Relaxed crystal structures

Be6Al2O9 (P-31m), relaxed in r2SCAN:
{"group": "P-31m", "cell": {"a": 4.716, "c": 13.231}, "sites": [["Al", "1a", 0, 0, 0], ["Al", "2c", "1/3", "2/3", 0], ["Al", "1b", 0, 0, 0.5], ["O", "6k", 0.3329, 0, 0.0758], ["Be", "6k", 0.3323, 0, 0.1992], ["O", "6k", 0.6626, 0, 0.2392], ["Be", "6k", 0.6513, 0, 0.3631], ["O", "6k", 0.3135, 0, 0.4048]]}

Be15Al4O21 (Cm), relaxed in r2SCAN:
{"group": "Cm", "cell": {"a": 4.709, "b": 8.156, "c": 15.499, "beta": 95.81}, "sites": [["Al", "2a", 0, 0, 0], ["Al", "4b", 0.0003, 0.3334, 0], ["Al", "2a", 0.7629, 0, 0.2879], ["O", "2a", 0.3515, 0, 0.0653], ["O", "4b", 0.3572, 0.3314, 0.0653], ["Be", "2a", 0.3748, 0, 0.1708], ["Be", "4b", 0.3984, 0.3255, 0.1708], ["O", "2a", 0.0494, 0, 0.2067], ["O", "4b", 0.079, 0.3432, 0.2067], ["O", "2a", 0.4766, 0, 0.3702], ["O", "4b", 0.4471, 0.3432, 0.3702], ["Be", "2a", 0.1508, 0, 0.4057], ["Be", "4b", 0.1278, 0.3257, 0.4057], ["O", "2a", 0.175, 0, 0.5123], ["O", "4b", 0.169, 0.3313, 0.5123], ["Be", "2a", 0.5169, 0, 0.5469], ["Be", "4b", 0.5153, 0.3339, 0.5469], ["O", "2a", 0.552, 0, 0.6534], ["O", "4b", 0.5511, 0.3336, 0.6535], ["Be", "2a", 0.2298, 0, 0.6881], ["Be", "4b", 0.2295, 0.3333, 0.6881], ["O", "2a", 0.2654, 0, 0.7947], ["O", "4b", 0.265, 0.3334, 0.7947], ["Be", "2a", 0.6099, 0, 0.8289], ["Be", "4b", 0.6099, 0.3333, 0.8289], ["O", "2a", 0.6454, 0, 0.9355], ["O", "4b", 0.6452, 0.3333, 0.9348]]}

Be4Al2O7 (C2221), relaxed in r2SCAN:
{"group": "C222_1", "cell": {"a": 4.933, "b": 18.469, "c": 4.497}, "sites": [["Al", "4b", 0, 0.1441, 0.25], ["Al", "4b", 0, 0.5706, 0.25], ["Be", "8c", 0.8145, 0.0665, 0.6532], ["Be", "8c", 0.7898, 0.2166, 0.6395], ["O", "4a", 0.345, 0, 0], ["O", "8c", 0.8479, 0.0741, 0.9951], ["O", "8c", 0.3067, 0.1369, 0.0146], ["O", "8c", 0.8825, 0.2195, 0.9905]]}

Be15Al4O21 (P31m), relaxed in r2SCAN:
{"group": "P31m", "cell": {"a": 4.708, "c": 15.424}, "sites": [["Al", "3c", 0.3334, 0, 0], ["Al", "1a", 0, 0, 0.4292], ["O", "3c", 0.6672, 0, 0.0651], ["Be", "3c", 0.6678, 0, 0.1708], ["O", "3c", 0.3374, 0, 0.2054], ["Be", "3c", 0.3487, 0, 0.3116], ["O", "3c", 0.6863, 0, 0.3475], ["O", "3c", 0.3136, 0, 0.5109], ["Be", "3c", 0.6513, 0, 0.5468], ["O", "3c", 0.6626, 0, 0.653], ["Be", "3c", 0.3322, 0, 0.6877], ["O", "3c", 0.3327, 0, 0.7943], ["Be", "1a", 0, 0, 0.8294], ["Be", "2b", "1/3", "2/3", 0.8291], ["O", "1a", 0, 0, 0.9349], ["O", "2b", "1/3", "2/3", 0.9349]]}
